Relaxed crystal structures

RuIr2O7 (P42/mmc), relaxed in r2SCAN+rVV10:
{"group": "P4_2/mmc", "cell": {"a": 6.257, "c": 6.188}, "sites": [["Ru", "2c", 0, 0.5, 0], ["Ir", "4j", 0.2497, 0, 0], ["O", "2e", 0, 0, 0.25], ["O", "4i", 0, 0.5, 0.3106], ["O", "8q", 0.221, 0.2942, 0]]}

RuIr2O7 (C2/c), relaxed in r2SCAN+rVV10:
{"group": "C2/c", "cell": {"a": 17.1, "b": 4.628, "c": 5.291, "beta": 95.17}, "sites": [["Ru", "4c", 0.25, 0.25, 0], ["Ir", "8f", 0.4014, 0.2586, 0.7073], ["O", "8f", 0.2922, 0.5752, 0.1992], ["O", "8f", 0.3562, 0.071, 1.0002], ["O", "8f", 0.4373, 0.5672, 0.9152], ["O", "4e", 0, 0.4403, 0.25]]}

RuIr2O7 (Immm), relaxed in r2SCAN+rVV10:
{"group": "Immm", "cell": {"a": 3.108, "b": 6.345, "c": 23.222}, "sites": [["Ir", "2a", 0, 0, 0], ["Ir", "2c", 0.5, 0.5, 0], ["Ir", "4j", 0, 0.5, 0.1364], ["Ru", "4j", 0.5, 0, 0.1428], ["O", "4g", 0, 0.3063, 0], ["O", "4j", 0.5, 0, 0.0534], ["O", "4i", 0.5, 0.5, 0.0833], ["O", "8l", 0, 0.1918, 0.134], ["O", "4i", 0.5, 0.5, 0.1865], ["O", "4j", 0.5, 0, 0.215]]}

RuIr2O7 (Cc), relaxed in r2SCAN+rVV10:
{"group": "Cc", "cell": {"a": 17.149, "b": 4.63, "c": 5.293, "beta": 94.6}, "sites": [["Ir", "4a", 0.25, 0.2515, 0], ["Ru", "4a", 0.4028, 0.256, 0.7054], ["Ir", "4a", 0.0992, 0.2391, 0.3003], ["O", "4a", 0.2911, 0.5787, 0.1959], ["O", "4a", 0.2078, 0.9238, 0.8029], ["O", "4a", 0.3554, 0.0732, -0.0014], ["O", "4a", 0.1432, 0.4273, 0.0049], ["O", "4a", 0.4311, 0.5643, 0.9143], ["O", "4a", 0.0628, 0.9312, 0.0947], ["O", "4a", -0.0013, 0.43, 0.2548]]}

RuIr2O7 (P21/c), relaxed in r2SCAN+rVV10:
{"group": "P2_1/n", "cell": {"a": 17.145, "b": 4.628, "c": 5.295, "beta": 94.66}, "sites": [["Ir", "4e", 0.2503, 0.25, -0.0021], ["Ru", "4e", 0.4036, 0.2607, 0.7035], ["Ir", "4e", 0.4, 0.7423, 0.202], ["O", "4e", 0.2914, 0.5785, 0.196], ["O", "4e", 0.2924, 0.4236, 0.6964], ["O", "4e", 0.3564, 0.0724, 0.9956], ["O", "4e", 0.3558, 0.9269, 0.498], ["O", "4e", 0.4355, 0.5663, 0.9092], ["O", "4e", 0.434, 0.4343, 0.4114], ["O", "4e", 0.4995, 0.0697, 0.751]]}

RuIr2O7 (C2221), relaxed in r2SCAN+rVV10:
{"group": "C222_1", "cell": {"a": 20.844, "b": 4.581, "c": 4.376}, "sites": [["Ru", "4a", 0.5612, 0, 0], ["Ir", "4a", 0.7127, 0, 0], ["Ir", "4a", 0.8642, 0, 0], ["O", "4b", 0, 0.6757, 0.25], ["O", "8c", 0.0705, 0.1928, 0.2711], ["O", "8c", 0.1384, 0.6749, 0.2116], ["O", "8c", 0.2119, 0.1793, 0.2932]]}

RuIr2O7 (P21212), relaxed in r2SCAN+rVV10:
{"group": "P2_12_12", "cell": {"a": 4.6, "b": 4.362, "c": 41.65}, "sites": [["Ru", "2a", 0.5, 0.5, 0.0167], ["Ru", "2b", 0.5, 0, 0.0815], ["Ru", "2b", 0, 0.5, 0.1148], ["Ru", "2a", 0, 0, 0.1777], ["Ir", "2a", 0.5, 0.5, 0.2158], ["Ir", "2a", 0, 0, 0.254], ["Ir", "2a", 0.5, 0.5, 0.2917], ["Ir", "2a", 0, 0, 0.3296], ["Ir", "2a", 0.5, 0.5, 0.3674], ["Ir", "2a", 0, 0, 0.4053], ["Ir", "2a", 0.5, 0.5, 0.4432], ["Ir", "2a", 0, 0, 0.4811], ["O", "4c", 0.172, 0.2489, 0.0149], ["O", "4c", 0.657, 0.2496, 0.0491], ["O", "4c", 0.1741, 0.2543, 0.0832], ["O", "4c", 0.6752, 0.2459, 0.1133], ["O", "4c", 0.1676, 0.249, 0.1476], ["O", "4c", 0.6934, 0.2706, 0.1832], ["O", "4c", 0.1768, 0.2117, 0.217], ["O", "4c", 0.681, 0.2959, 0.2538], ["O", "4c", 0.1838, 0.2012, 0.2917], ["O", "4c", 0.6843, 0.3008, 0.3296], ["O", "4c", 0.185, 0.1984, 0.3674], ["O", "4c", 0.6856, 0.3021, 0.4053], ["O", "4c", 0.1858, 0.1976, 0.4432], ["O", "4c", 0.686, 0.3024, 0.4811]]}

RuIr2O7 (P42/mnm), relaxed in r2SCAN+rVV10:
{"group": "P4_2/mnm", "cell": {"a": 4.47, "c": 21.822}, "sites": [["Ru", "4e", 0, 0, 0.4328], ["Ir", "4e", 0, 0, 0.1417], ["Ir", "4e", 0, 0, 0.2864], ["O", "4f", 0.3099, 0.3099, 0], ["O", "8j", 0.2844, 0.2844, 0.4208], ["O", "8j", 0.3055, 0.3055, 0.1435], ["O", "8j", 0.3076, 0.3076, 0.2861]]}

RuIr2O7 (P21/c), relaxed in r2SCAN+rVV10:
{"group": "P2_1/c", "cell": {"a": 9.626, "b": 4.514, "c": 10.232, "beta": 98.28}, "sites": [["Ru", "4e", 0.1349, -0.0004, 0.2699], ["Ir", "4e", 0.2833, 0.009, 0.5609], ["Ir", "4e", 0.4293, -0.0014, 0.8534], ["O", "4e", 0.8559, 0.3137, 0.0624], ["O", "4e", 0.0041, 0.2699, 0.3192], ["O", "4e", 0.1652, 0.2906, 0.6174], ["O", "4e", 0.2946, 0.2953, 0.8899], ["O", "4e", 0.441, 0.3087, 0.1837], ["O", "4e", 0.5809, 0.2988, 0.4769], ["O", "4e", 0.7182, 0.2948, 0.7699]]}

RuIr2O7 (P21212), relaxed in r2SCAN+rVV10:
{"group": "P2_12_12", "cell": {"a": 4.581, "b": 4.381, "c": 20.837}, "sites": [["Ir", "2a", 0.5, 0.5, 0.0387], ["Ru", "2a", 0, 0, 0.113], ["Ru", "2b", 0, 0.5, 0.2353], ["Ir", "2b", 0.5, 0, 0.3102], ["Ir", "2b", 0, 0.5, 0.3869], ["Ir", "2b", 0.5, 0, 0.462], ["O", "4c", 0.1707, 0.2178, 0.0354], ["O", "4c", 0.6913, 0.2661, 0.1032], ["O", "4c", 0.1763, 0.2503, 0.1743], ["O", "4c", 0.6942, 0.228, 0.2449], ["O", "4c", 0.1772, 0.2904, 0.3128], ["O", "4c", 0.6808, 0.2037, 0.3863], ["O", "4c", 0.1833, 0.2983, 0.4623]]}

RuIr2O7 (P-1), relaxed in r2SCAN+rVV10:
{"group": "P-1", "cell": {"a": 5.302, "b": 8.884, "c": 9.244, "alpha": 74.94, "beta": 90, "gamma": 85.45}, "sites": [["Ru", "2i", 0.2033, 0.6934, 0.3232], ["Ru", "2i", 0.2963, 0.3067, 0.9201], ["Ir", "1a", 0, 0, 0], ["Ir", "1b", 0, 0, 0.5], ["Ir", "2i", 0.2034, 0.6997, 0.8196], ["Ir", "2i", 0.2972, 0.3006, 0.4192], ["Ir", "2i", 0.4996, 0.9986, 0.249], ["O", "2i", 0.0032, 0.2115, 0.0376], ["O", "2i", -0.0027, 0.7874, 0.4657], ["O", "2i", 0.0866, 0.3641, 0.7524], ["O", "2i", 0.0893, 0.3738, 0.2481], ["O", "2i", 0.1954, 0.9164, 0.185], ["O", "2i", 0.1987, 0.9164, 0.6838], ["O", "2i", 0.249, 0.4987, 0.966], ["O", "2i", 0.2511, 0.5014, 0.4649], ["O", "2i", 0.3023, 0.0838, 0.3916], ["O", "2i", 0.3036, 0.0834, 0.8938], ["O", "2i", 0.411, 0.6254, 0.6856], ["O", "2i", 0.4134, 0.6364, 0.184], ["O", "2i", 0.5018, 0.2118, 0.1096], ["O", "2i", 0.496, 0.7879, 0.3935]]}
